Relaxed structures from a DFT study of these cases:
- bis(acetylacetonato)dicarbonylruthenium adsorbed on a full inhibitor layer of (dimethylamino)trimethylsilane (bound by SiMe3(NMe2) + H* → SiC3H9* + C2H7N; 2.8 per nm²) on amorphous SiO2 with 4.1 OH per nm²
- the reaction Ru(acac)2(CO)2 → Ru(acac)2(CO)* + CO (Ru(acac)2(CO)2 = bis(acetylacetonato)dicarbonylruthenium) at a full inhibitor layer of (dimethylamino)trimethylsilane (bound by SiMe3(NMe2) + H* → SiC3H9* + C2H7N; 2.8 per nm²) on amorphous SiO2 with 4.1 OH per nm²
- the reaction O-[C3H9Si]* + Ru(acac)2(CO)2 → O-Ru(acac)(CO)2* + [C3H9Si]acac (Ru(acac)2(CO)2 = bis(acetylacetonato)dicarbonylruthenium) at a full inhibitor layer of (dimethylamino)trimethylsilane (bound by SiMe3(NMe2) + H* → SiC3H9* + C2H7N; 2.8 per nm²) on amorphous SiO2 with 4.1 OH per nm²
- the reaction O-H* + Ru(acac)2(CO)2 → O-Ru(acac)(CO)2* + Hacac (Ru(acac)2(CO)2 = bis(acetylacetonato)dicarbonylruthenium) at a full inhibitor layer of (dimethylamino)trimethylsilane (bound by SiMe3(NMe2) + H* → SiC3H9* + C2H7N; 2.8 per nm²) on amorphous SiO2 with 4.1 OH per nm²
- bis(acetylacetonato)dicarbonylruthenium adsorbed on a full inhibitor layer of (dimethylamino)trimethylsilane (bound by SiMe3(NMe2) + H* → SiC3H9* + C2H7N; 2.8 per nm²), less one molecule per cell, on amorphous SiO2 with 4.1 OH per nm²
- the reaction O-H* + Ru(acac)2(CO)2 → O-Ru(acac)(CO)2* + Hacac (Ru(acac)2(CO)2 = bis(acetylacetonato)dicarbonylruthenium) at a full inhibitor layer of (dimethylamino)trimethylsilane (bound by SiMe3(NMe2) + H* → SiC3H9* + C2H7N; 2.8 per nm²), less one molecule per cell, on amorphous SiO2 with 4.1 OH per nm²
- the reaction Ru(acac)2(CO)2 → Ru(acac)2(CO)* + CO (Ru(acac)2(CO)2 = bis(acetylacetonato)dicarbonylruthenium) at a full inhibitor layer of (dimethylamino)trimethylsilane (bound by SiMe3(NMe2) + H* → SiC3H9* + C2H7N; 2.8 per nm²), less one molecule per cell, on amorphous SiO2 with 4.1 OH per nm²
- the reaction O-[C3H9Si]* + Ru(acac)2(CO)2 → O-Ru(acac)(CO)2* + [C3H9Si]acac (Ru(acac)2(CO)2 = bis(acetylacetonato)dicarbonylruthenium) at a full inhibitor layer of (dimethylamino)trimethylsilane (bound by SiMe3(NMe2) + H* → SiC3H9* + C2H7N; 2.8 per nm²), less one molecule per cell, on amorphous SiO2 with 4.1 OH per nm²

They can include metastable forms and reference structures, such as a clean host or a free molecule. Learned potentials proposed many of the starting structures, and made any amorphous part.

A slab (C9H36O60Si32), relaxed in r2SCAN+rVV10 with the first 34 atoms held:
137
Lattice="12.0481 0 0 -0.1842 12.0409 0 0 0 27.5" pbc="T T F"
H 6.495 8.504 6
H 1.397 2.37 6.221
H 5.891 4.253 6.189
H 11.44 11.547 6.235
O 0.269 11.591 6.618
O 0.771 2.226 6.933
O 8.161 3.645 7.092
H 10.633 4.226 7.212
Si 6.606 3.958 7.436
Si 6.571 8.685 7.449
Si 0.771 0.764 7.654
O 7.192 10.182 7.743
H 2.94 4.14 7.884
Si 9.444 3.98 8.027
O 5.941 2.668 8.148
O 7.549 7.546 8.092
O 5.076 8.57 8.086
O 2.237 0.405 8.21
O 6.488 5.182 8.481
O 9.145 0.083 8.704
O 11.695 0.874 8.784
O 9.067 5.368 8.81
O 3.884 10.753 8.875
O 9.703 2.679 8.951
Si 7.654 6.183 8.968
Si 7.948 10.878 9
Si 3.326 0.06 9.347
Si 10.2 1.178 9.301
Si 4.285 9.267 9.312
O 8.806 9.659 9.647
O 2.968 8.441 9.835
O 6.863 11.426 10.101
O 5.329 9.28 10.562
O 2.308 11.819 10.685
Si 3.013 4.303 9.329
O 3.032 5.898 9.462
O 4.471 1.162 9.661
Si 5.357 2.516 9.657
O 4.375 3.742 9.99
O 1.798 3.613 10.153
O 7.29 6.451 10.516
Si 2.857 7.023 10.577
O 6.542 2.635 10.764
O 10.34 1.097 10.906
Si 9.218 9.474 11.207
O 1.414 6.784 11.279
O 10.705 10.001 11.477
O 11.741 3.276 11.565
O 4.138 7.042 11.589
O 9.047 3.184 11.74
Si 1.31 3.329 11.674
O 9.01 7.958 11.701
Si 7.121 11.472 11.718
Si 10.455 2.37 11.916
Si 7.672 7.078 11.943
Si 4.972 8.41 11.922
Si 7.608 2.46 11.965
Si 1.997 0.298 12.131
O 7.904 0.876 12.075
O 8.213 10.366 12.087
O 1.974 1.933 12.209
O 0.311 11.836 12.366
O 6.412 7.965 12.53
O 1.72 4.586 12.646
Si 1.19 6.133 12.756
Si 11.389 10.63 12.803
O 5.925 11.205 12.782
O 3.993 9.262 12.881
O 7.986 5.954 13.05
O 2.748 11.632 13.254
O 10.69 1.864 13.421
O 7.096 2.873 13.447
O 11.736 6.13 13.365
O 0.207 9.393 13.385
O 1.953 7.225 13.705
O 10.284 11.29 13.807
Si 3.357 10.297 13.957
Si 1.142 8.498 14.362
Si 5.939 11.319 14.427
Si 10.224 0.727 14.475
H 4.27 3.517 14.608
Si 8.353 6.171 14.623
H 5.248 4.986 14.712
O 9.71 7.056 14.715
O 6.11 0.846 14.799
Si 7.285 1.945 14.781
H 6.631 7.559 14.818
O 8.693 1.144 14.851
Si 11.243 6.572 14.879
O 2.272 9.523 14.887
H 0.635 3.246 15.023
O 4.525 10.749 14.957
H 1.879 1.997 15.212
O 7.126 10.522 15.152
C 4.641 4.287 15.29
O 8.729 4.807 15.398
O 7.114 6.921 15.355
O 0.127 7.804 15.415
H 8.05 4.174 15.712
H 3.772 4.835 15.665
O 11.102 0.755 15.806
C 1.183 2.646 15.752
O 11.394 5.366 15.938
H 10.586 4.836 16.013
O 7.042 2.911 16.06
H 9.287 8.63 16.35
H 1.77 3.34 16.357
H 9.965 10.255 16.422
Si 5.603 3.549 16.701
H 4.396 1.383 16.845
Si 0.028 1.644 16.81
Si 7.521 10.31 16.776
C 9.222 9.587 16.864
H 6.2 8.228 17.131
H 1.425 11.831 17.219
H 10.143 3.126 17.272
H 8.497 0.569 17.355
C 4.627 2.201 17.53
H 6.713 5.627 17.466
H 5.232 9.675 17.457
H 6.745 0.436 17.551
C 6.225 9.229 17.561
C 7.507 11.947 17.672
C 0.969 0.418 17.844
H 3.678 2.617 17.879
C 10.954 2.695 17.866
C 6.159 4.814 17.938
H 9.499 9.431 17.91
H 11.49 3.518 18.343
H 5.145 1.793 18.399
H 5.296 5.255 18.443
H 0.103 11.803 18.39
H 1.609 0.919 18.574
H 10.487 2.092 18.649
H 6.432 9.127 18.63
H 6.794 4.357 18.7
H 7.635 11.754 18.741

A slab (C9H36O60Si32), relaxed in r2SCAN+rVV10 with the first 34 atoms held:
137
Lattice="12.0481 0 0 -0.1842 12.0409 0 0 0 27.5" pbc="T T F"
H 6.495 8.504 6
H 1.397 2.37 6.221
H 5.891 4.253 6.189
H 11.44 11.547 6.235
O 0.269 11.591 6.618
O 0.771 2.226 6.933
O 8.161 3.645 7.092
H 10.633 4.226 7.212
Si 6.606 3.958 7.436
Si 6.571 8.685 7.449
Si 0.771 0.764 7.654
O 7.192 10.182 7.743
H 2.94 4.14 7.884
Si 9.444 3.98 8.027
O 5.941 2.668 8.148
O 7.549 7.546 8.092
O 5.076 8.57 8.086
O 2.237 0.405 8.21
O 6.488 5.182 8.481
O 9.145 0.083 8.704
O 11.695 0.874 8.784
O 9.067 5.368 8.81
O 3.884 10.753 8.875
O 9.703 2.679 8.951
Si 7.654 6.183 8.968
Si 7.948 10.878 9
Si 3.326 0.06 9.347
Si 10.2 1.178 9.301
Si 4.285 9.267 9.312
O 8.806 9.659 9.647
O 2.968 8.441 9.835
O 6.863 11.426 10.101
O 5.329 9.28 10.562
O 2.308 11.819 10.685
Si 3.013 4.302 9.329
O 3.033 5.898 9.46
O 4.471 1.161 9.661
Si 5.357 2.515 9.658
O 4.376 3.742 9.99
O 1.798 3.613 10.152
O 7.288 6.452 10.516
Si 2.857 7.022 10.576
O 6.542 2.634 10.764
O 10.341 1.097 10.906
Si 9.218 9.474 11.207
O 1.414 6.783 11.276
O 10.704 10.001 11.478
O 11.741 3.275 11.563
O 4.138 7.041 11.587
O 9.047 3.183 11.741
Si 1.31 3.328 11.674
O 9.01 7.957 11.701
Si 7.12 11.471 11.719
Si 10.456 2.369 11.917
Si 7.671 7.078 11.943
Si 4.972 8.409 11.921
Si 7.608 2.459 11.966
Si 1.997 0.297 12.13
O 7.905 0.875 12.075
O 8.21 10.364 12.087
O 1.973 1.932 12.208
O 0.311 11.834 12.366
O 6.412 7.964 12.53
O 1.721 4.586 12.646
Si 1.189 6.132 12.753
Si 11.388 10.63 12.803
O 5.924 11.207 12.782
O 3.992 9.26 12.881
O 7.985 5.95 13.047
O 2.747 11.63 13.254
O 10.69 1.865 13.422
O 7.094 2.871 13.447
O 11.735 6.13 13.36
O 0.204 9.393 13.387
O 1.952 7.224 13.703
O 10.283 11.29 13.806
Si 3.356 10.295 13.957
Si 1.14 8.495 14.362
Si 5.938 11.319 14.427
Si 10.224 0.727 14.476
H 4.271 3.498 14.621
Si 8.355 6.164 14.621
H 5.24 4.974 14.714
O 9.71 7.05 14.712
O 6.108 0.847 14.802
Si 7.285 1.944 14.782
H 6.633 7.55 14.822
O 8.691 1.142 14.85
Si 11.243 6.566 14.876
O 2.27 9.521 14.887
H 0.667 3.235 15.047
O 4.525 10.747 14.957
H 1.892 1.961 15.191
O 7.127 10.524 15.15
C 4.637 4.274 15.298
O 8.734 4.798 15.391
O 7.115 6.909 15.355
O 0.126 7.798 15.413
H 8.055 4.166 15.712
H 3.766 4.82 15.67
O 11.099 0.755 15.807
C 1.214 2.609 15.754
O 11.394 5.355 15.929
H 10.584 4.827 15.999
O 7.045 2.911 16.062
H 9.292 8.634 16.32
H 1.824 3.278 16.366
H 9.968 10.259 16.427
Si 5.609 3.55 16.709
Si 0.059 1.606 16.81
Si 7.525 10.306 16.772
H 4.396 1.386 16.874
C 9.225 9.581 16.852
H 6.172 8.237 17.102
H 1.43 11.758 17.152
H 10.201 3.098 17.328
H 8.51 0.558 17.365
H 6.703 5.644 17.455
H 5.241 9.693 17.484
H 6.757 0.432 17.552
C 4.643 2.204 17.553
C 6.226 9.226 17.556
C 7.515 11.938 17.675
C 0.999 0.345 17.802
H 3.703 2.624 17.922
C 11.02 2.656 17.902
C 6.168 4.824 17.935
H 9.498 9.404 17.896
H 5.176 1.794 18.413
H 11.571 3.472 18.375
H 0.134 11.731 18.351
H 1.663 0.821 18.526
H 5.307 5.252 18.455
H 6.452 9.091 18.617
H 10.564 2.051 18.689
H 6.822 4.376 18.688
H 7.637 11.738 18.744

A slab (C21H50O66RuSi32), relaxed in r2SCAN+rVV10 with the first 34 atoms held:
170
Lattice="12.0481 0 0 -0.1842 12.0409 0 0 0 30" pbc="T T F"
H 6.495 8.504 6
H 1.397 2.37 6.221
H 5.891 4.253 6.189
H 11.44 11.547 6.236
O 0.269 11.591 6.618
O 0.771 2.226 6.933
O 8.161 3.645 7.092
H 10.633 4.226 7.212
Si 6.606 3.958 7.436
Si 6.571 8.685 7.449
Si 0.771 0.764 7.654
O 7.192 10.182 7.744
H 2.94 4.14 7.884
Si 9.444 3.98 8.027
O 5.941 2.668 8.148
O 7.549 7.546 8.092
O 5.076 8.57 8.086
O 2.237 0.405 8.21
O 6.488 5.182 8.481
O 9.145 0.083 8.704
O 11.695 0.874 8.784
O 9.067 5.368 8.81
O 3.884 10.753 8.875
O 9.703 2.679 8.951
Si 7.654 6.183 8.968
Si 7.948 10.878 9.001
Si 3.326 0.06 9.346
Si 10.2 1.178 9.301
Si 4.285 9.267 9.312
O 8.806 9.659 9.647
O 2.968 8.441 9.835
O 6.863 11.426 10.101
O 5.329 9.28 10.562
O 2.308 11.819 10.685
Si 3.002 4.311 9.329
O 2.986 5.904 9.473
O 4.465 1.17 9.664
Si 5.347 2.527 9.652
O 4.372 3.758 9.982
O 1.8 3.603 10.154
O 7.313 6.456 10.52
Si 2.823 7.027 10.595
O 6.541 2.659 10.743
O 10.329 1.103 10.909
Si 9.226 9.503 11.213
O 1.385 6.776 11.313
O 10.698 10.061 11.503
O 11.755 3.261 11.557
O 4.127 7.033 11.584
O 9.047 3.198 11.728
Si 1.321 3.328 11.68
O 9.027 7.986 11.709
Si 7.119 11.486 11.713
Si 10.453 2.382 11.913
Si 7.601 2.485 11.945
Si 7.699 7.086 11.945
Si 4.978 8.392 11.908
Si 2.017 0.313 12.131
O 7.88 0.899 12.062
O 8.221 10.395 12.094
O 2.024 1.948 12.219
O 0.308 11.922 12.358
O 6.42 7.959 12.52
O 1.714 4.582 12.659
Si 1.154 6.118 12.801
Si 11.409 10.701 12.81
O 5.919 11.199 12.764
O 4.008 9.25 12.866
O 8.027 5.975 13.056
O 0.304 9.494 13.326
O 2.751 11.609 13.251
O 10.677 1.902 13.428
O 7.063 2.91 13.414
O 11.737 6.063 13.502
O 1.922 7.234 13.71
Si 3.379 10.274 13.947
O 10.35 11.353 13.876
Si 1.136 8.531 14.335
Si 5.941 11.333 14.403
Si 10.186 0.799 14.499
H 4.303 3.354 14.531
O 6.045 0.867 14.736
Si 7.227 1.961 14.733
H 5.109 4.909 14.743
Si 8.319 6.186 14.651
H 6.633 7.62 14.682
O 8.624 1.152 14.784
O 9.692 7.032 14.821
H 1.486 2.417 14.923
O 2.332 9.468 14.886
O 4.554 10.716 14.95
Si 11.242 6.592 15.005
O 7.172 10.608 15.129
C 4.528 4.139 15.26
O 7.05 6.994 15.285
H 1.342 11.676 15.306
O 0.038 7.962 15.357
O 8.592 4.83 15.454
H 3.575 4.578 15.557
H 7.9 4.192 15.708
H 0.442 3.513 15.843
O 10.915 0.968 15.909
C 1.132 2.671 15.927
O 6.946 2.883 16.032
O 11.514 5.526 16.158
H 9.474 8.853 16.164
H 10.098 10.486 16.383
C 1.125 11.715 16.373
H 1.996 3.002 16.505
O 2.016 6.13 16.549
H 4.523 6.821 16.461
H 0.585 10.8 16.627
Si 0.308 1.196 16.691
Si 5.492 3.432 16.682
H 1.152 5.662 16.718
Si 7.66 10.454 16.729
H 4.321 1.241 16.806
H 3.512 8.202 16.825
C 9.377 9.759 16.759
H 2.084 11.701 16.896
H 6.338 8.409 17.091
C 3.905 7.271 17.243
H 8.667 0.698 17.327
H 6.917 0.59 17.518
C 4.573 2.037 17.509
H 6.447 5.567 17.506
H 5.415 9.866 17.514
C 7.853 0.042 17.629
C 2.78 6.368 17.575
C 6.395 9.385 17.567
H 9.648 9.521 17.792
H 3.639 2.425 17.928
O 9.249 3.039 17.891
C 9.896 3.983 17.933
C 6.031 4.666 17.959
C 9.303 6.468 18.001
Ru 10.867 5.551 18.116
O 8.319 7.057 18.066
H 4.526 7.483 18.107
H 5.148 1.608 18.333
O -0.088 7.301 18.295
O 0.704 4.578 18.442
C 12.014 1.333 18.52
H 1.585 9.161 18.468
H 6.801 4.215 18.591
H 5.199 4.958 18.601
H 6.649 9.232 18.619
H 7.792 11.869 18.696
H 11.225 0.63 18.805
H 11.719 2.331 18.839
C 2.636 5.835 18.845
H 0.085 10.005 18.801
H 0.87 1.062 19.073
C 1.647 4.907 19.215
C 0.787 9.269 19.203
C 0.066 7.963 19.364
H 3.389 6.104 19.573
H 1.184 9.646 20.144
O 10.641 5.468 20.165
H 2.114 3.198 20.369
C 1.737 4.211 20.541
C 11.667 7.578 20.639
H 0.737 4.109 20.963
C 11.003 6.394 20.964
H 2.405 4.716 21.236
H 11.886 8.252 21.455
C 10.65 6.122 22.4
H 9.563 6.136 22.507
H 10.983 5.12 22.675
H 11.085 6.853 23.078

A slab (C16H42O64RuSi32), relaxed in r2SCAN+rVV10 with the first 34 atoms held:
155
Lattice="12.0481 0 0 -0.1842 12.0409 0 0 0 30" pbc="T T F"
H 6.495 8.504 6
H 1.397 2.37 6.221
H 5.891 4.253 6.189
H 11.44 11.547 6.236
O 0.269 11.591 6.618
O 0.771 2.226 6.933
O 8.161 3.645 7.092
H 10.633 4.226 7.212
Si 6.606 3.958 7.436
Si 6.571 8.685 7.449
Si 0.771 0.764 7.654
O 7.192 10.182 7.744
H 2.94 4.14 7.884
Si 9.444 3.98 8.027
O 5.941 2.668 8.148
O 7.549 7.546 8.092
O 5.076 8.57 8.086
O 2.237 0.405 8.21
O 6.488 5.182 8.481
O 9.145 0.083 8.704
O 11.695 0.874 8.784
O 9.067 5.368 8.81
O 3.884 10.753 8.875
O 9.703 2.679 8.951
Si 7.654 6.183 8.968
Si 7.948 10.878 9.001
Si 3.326 0.06 9.346
Si 10.2 1.178 9.301
Si 4.285 9.267 9.312
O 8.806 9.659 9.647
O 2.968 8.441 9.835
O 6.863 11.426 10.101
O 5.329 9.28 10.562
O 2.308 11.819 10.685
Si 3.015 4.304 9.327
O 3.051 5.901 9.439
O 4.471 1.16 9.661
Si 5.354 2.515 9.655
O 4.374 3.74 9.991
O 1.801 3.624 10.158
O 7.3 6.451 10.52
Si 2.865 7.015 10.562
O 6.54 2.636 10.757
O 10.318 1.092 10.909
O 1.417 6.769 11.24
Si 9.213 9.48 11.211
O 11.734 3.251 11.536
O 10.691 10.027 11.49
O 4.146 7.028 11.575
O 9.033 3.182 11.746
Si 1.298 3.326 11.673
O 9.012 7.965 11.71
Si 7.111 11.471 11.717
Si 10.442 2.368 11.914
Si 4.976 8.396 11.912
Si 7.592 2.464 11.968
Si 7.681 7.072 11.952
Si 1.993 0.302 12.128
O 7.878 0.878 12.088
O 8.207 10.373 12.092
O 1.985 1.939 12.216
O 0.292 11.878 12.347
O 6.415 7.964 12.527
O 1.663 4.587 12.654
Si 1.134 6.138 12.714
Si 11.386 10.666 12.802
O 5.905 11.188 12.767
O 3.984 9.242 12.865
O 7.985 5.954 13.063
O 11.653 6.218 13.234
O 2.717 11.601 13.26
O 10.68 1.883 13.427
O 7.056 2.884 13.44
O 0.238 9.451 13.368
O 1.904 7.207 13.683
O 10.305 11.326 13.839
Si 3.342 10.26 13.947
Si 1.107 8.485 14.34
Si 5.917 11.309 14.408
Si 10.19 0.767 14.484
H 4.222 3.316 14.595
Si 8.311 6.157 14.656
O 6.064 0.838 14.767
O 8.647 1.156 14.829
Si 7.233 1.947 14.767
H 4.998 4.891 14.764
Si 11.231 6.525 14.81
O 9.685 7.009 14.778
H 6.649 7.624 14.756
O 2.282 9.459 14.881
O 4.515 10.714 14.947
O 7.124 10.545 15.134
C 4.465 4.107 15.311
O 7.063 6.966 15.325
O 0.042 7.835 15.362
O 8.6 4.804 15.456
H 3.52 4.529 15.665
O 11.547 5.233 15.662
H 7.909 4.19 15.759
H 1.692 11.813 15.845
O 10.996 0.861 15.858
H 1.748 2.687 16.127
O 6.94 2.871 16.065
H 10.036 10.354 16.217
H 0.133 3.308 16.301
H 9.39 8.72 16.276
H 4.047 6.763 16.506
Si 5.49 3.443 16.714
C 9.336 9.703 16.743
Si 7.617 10.381 16.731
C 0.887 2.677 16.799
C 1.19 11.71 16.809
H 4.364 1.234 16.911
H 0.751 10.71 16.855
Si 0.096 0.99 17.021
O 1.694 5.879 17.108
H 3.108 8.137 17.053
H 6.403 8.264 17.151
H 8.531 0.671 17.315
C 3.592 7.215 17.39
H 6.792 0.466 17.542
H 6.45 5.608 17.456
H 5.399 9.674 17.535
C 4.587 2.065 17.584
Ru 11.934 5.053 17.619
C 6.409 9.26 17.593
H 1.957 11.777 17.585
C 7.575 12.012 17.636
H 1.223 3.061 17.768
H 9.677 9.606 17.776
C 6.002 4.738 17.941
H 3.637 2.455 17.964
C 10.296 4.263 18.013
C 2.548 6.305 17.951
H 4.365 7.459 18.113
O 9.295 3.789 18.306
C 11.282 6.604 18.272
H 5.149 1.682 18.438
H 5.137 5.074 18.517
H 6.73 4.321 18.639
H 6.674 9.164 18.649
C 11.322 0.842 18.68
O 10.885 7.572 18.746
H 7.732 11.809 18.7
H 10.517 1.562 18.824
H 10.71 11.883 18.792
C 2.573 5.974 19.315
H 0.003 0.987 19.481
O 0.659 4.551 19.471
H 3.386 6.38 19.901
C 1.715 5.082 19.961
H 2.169 3.57 21.383
C 2.016 4.651 21.367
H 2.898 5.143 21.768
H 1.154 4.86 22.002

A slab (C21H50O66RuSi32), relaxed in r2SCAN+rVV10 with the first 34 atoms held:
170
Lattice="12.0481 0 0 -0.1842 12.0409 0 0 0 30" pbc="T T F"
H 6.495 8.504 6
H 1.397 2.37 6.221
H 5.891 4.253 6.189
H 11.44 11.547 6.236
O 0.269 11.591 6.618
O 0.771 2.226 6.933
O 8.161 3.645 7.092
H 10.633 4.226 7.212
Si 6.606 3.958 7.436
Si 6.571 8.685 7.449
Si 0.771 0.764 7.654
O 7.192 10.182 7.744
H 2.94 4.14 7.884
Si 9.444 3.98 8.027
O 5.941 2.668 8.148
O 7.549 7.546 8.092
O 5.076 8.57 8.086
O 2.237 0.405 8.21
O 6.488 5.182 8.481
O 9.145 0.083 8.704
O 11.695 0.874 8.784
O 9.067 5.368 8.81
O 3.884 10.753 8.875
O 9.703 2.679 8.951
Si 7.654 6.183 8.968
Si 7.948 10.878 9.001
Si 3.326 0.06 9.346
Si 10.2 1.178 9.301
Si 4.285 9.267 9.312
O 8.806 9.659 9.647
O 2.968 8.441 9.835
O 6.863 11.426 10.101
O 5.329 9.28 10.562
O 2.308 11.819 10.685
Si 3.002 4.305 9.329
O 2.987 5.899 9.475
O 4.466 1.168 9.662
Si 5.351 2.524 9.654
O 4.372 3.754 9.984
O 1.796 3.593 10.145
O 7.296 6.45 10.516
Si 2.829 7.027 10.59
O 6.543 2.657 10.749
O 10.34 1.104 10.908
Si 9.199 9.495 11.223
O 1.389 6.78 11.311
O 10.673 10.032 11.549
O 11.746 3.274 11.559
O 4.122 7.038 11.588
O 9.05 3.201 11.737
Si 1.313 3.317 11.668
O 9.005 7.974 11.708
Si 7.107 11.502 11.714
Si 10.453 2.378 11.918
Si 7.679 7.074 11.943
Si 4.977 8.395 11.913
Si 7.604 2.486 11.953
Si 1.997 0.294 12.128
O 7.907 0.903 12.051
O 8.181 10.381 12.098
O 1.986 1.928 12.208
O 0.302 11.86 12.363
O 6.41 7.944 12.528
O 1.729 4.57 12.643
Si 1.183 6.104 12.789
O 5.883 11.283 12.75
O 4.025 9.264 12.875
Si 11.391 10.667 12.854
O 8.005 5.947 13.042
O 2.73 11.6 13.245
O 10.689 1.891 13.43
O 7.065 2.914 13.42
O 0.239 9.434 13.416
O 11.758 6.042 13.489
O 1.94 7.209 13.716
Si 3.377 10.284 13.949
O 10.35 11.353 13.915
Si 1.168 8.5 14.37
Si 5.912 11.388 14.394
Si 10.187 0.808 14.523
Si 8.364 6.154 14.618
H 1.335 2.289 14.701
H 4.286 3.313 14.683
O 9.706 7.069 14.701
O 6.057 0.91 14.79
O 8.624 1.156 14.777
Si 7.246 1.996 14.761
H 5.054 4.9 14.825
H 6.564 7.44 14.802
Si 11.232 6.627 14.937
O 2.351 9.452 14.883
O 4.521 10.788 14.947
O 7.12 10.583 15.063
H 1.047 11.466 15.19
C 4.541 4.113 15.383
O 8.795 4.795 15.374
O 7.106 6.865 15.353
O 0.126 7.851 15.429
H 8.129 4.176 15.745
H 9.688 9.682 15.656
C 1.245 2.521 15.766
H 3.607 4.529 15.764
O 10.889 1.018 15.942
H 0.734 3.482 15.86
O 7.056 2.953 16.055
H 2.253 2.638 16.164
H 10.53 4.933 16.169
O 11.314 5.521 16.152
C 1.001 11.585 16.272
Si 0.349 1.148 16.631
O 3.402 7.049 16.562
C 9.214 9.493 16.62
H 2.027 11.54 16.644
Si 7.548 10.298 16.662
H 0.451 10.731 16.677
Si 5.606 3.493 16.776
H 9.168 8.415 16.762
H 4.649 1.216 17.016
H 6.209 8.252 17.135
H 5.209 9.71 17.163
H 8.737 0.442 17.282
H 6.485 5.715 17.424
C 6.182 9.298 17.442
H 9.864 9.906 17.394
H 6.982 0.491 17.5
C 7.684 11.904 17.594
C 4.831 2.065 17.679
C 3.605 7.183 17.664
C 6.109 4.837 17.951
H 3.875 2.387 18.096
H 8.477 2.707 18.229
C 1.283 4.699 18.246
H 2.139 9.599 18.196
O 2.307 4.153 18.312
O 10.465 4.158 18.301
Ru 11.809 5.683 18.321
O 0.87 7.409 18.346
C 0.203 1.352 18.469
H 5.457 1.73 18.509
H 5.243 5.144 18.543
H 6.248 9.33 18.531
H 6.882 4.499 18.643
O 10.095 6.805 18.644
H 7.802 11.669 18.657
H 11.877 2.327 18.772
H 11.603 0.575 18.887
H 1.196 1.228 18.911
C 0.49 8.466 18.94
C 1.568 9.499 19.119
C 8.901 2.68 19.231
H 8.003 8.035 19.166
C 10.125 7.921 19.258
H 9.383 1.707 19.357
C 9.936 3.754 19.387
C 11.253 8.726 19.438
H 1.169 10.47 19.409
C 8.806 8.362 19.823
H 2.261 9.15 19.889
H 8.114 2.76 19.98
H 8.755 9.439 19.982
H 11.11 9.665 19.956
O -0.06 5.806 20.311
C 10.276 4.171 20.682
H 8.66 7.864 20.787
C 11.236 5.111 21.07
H 9.725 3.699 21.484
C 11.459 5.371 22.534
H 11.516 6.447 22.705
H 0.372 4.946 22.831
H 10.677 4.938 23.152
